Relaxed structures from a DFT study of the gas-phase reaction SiCl3(CH2CH2CH3) + cyclo[OSiH2OSiH2OSiH2OSiH2] → SiCl2(CH2CH2CH3)(OSiH2OSiH2OSiH2OSiH2Cl); second reactant: a molecular model of a siloxane ring of four Si, surface modeled: silica

They can include metastable forms and fragments. Learned potentials proposed many of the starting structures.

A free molecule (3 C, 3 Cl, 15 H, 4 O and 5 Si atoms, singlet), relaxed in ωB97X-D3(BJ):
30
pbc="F F F"
C -1.224 2.894 2.693
H -1.899 3.666 2.29
H -1.837 2.009 2.935
H -0.797 3.275 3.634
C -0.129 2.542 1.688
H 0.54 1.781 2.124
H 0.502 3.425 1.496
C -0.696 2.025 0.356
H -1.288 2.808 -0.147
H -1.378 1.174 0.519
Si 0.601 1.462 -0.819
Cl -0.22 0.832 -2.589
Cl 1.866 3.003 -1.278
O 1.487 0.24 -0.215
Si 2.585 -0.793 -0.888
H 3.33 -0.067 -1.943
H 3.461 -1.262 0.202
O 1.831 -2.079 -1.532
Si 0.894 -2.665 -2.736
H 1.04 -1.819 -3.942
H 1.318 -4.056 -2.998
O -0.666 -2.694 -2.273
Si -1.815 -2.157 -1.254
H -2.592 -3.323 -0.779
H -2.674 -1.168 -1.934
O -1.13 -1.406 0.036
Si -0.355 -1.724 1.429
H 0.982 -2.301 1.198
H -0.313 -0.497 2.242
Cl -1.424 -3.127 2.482
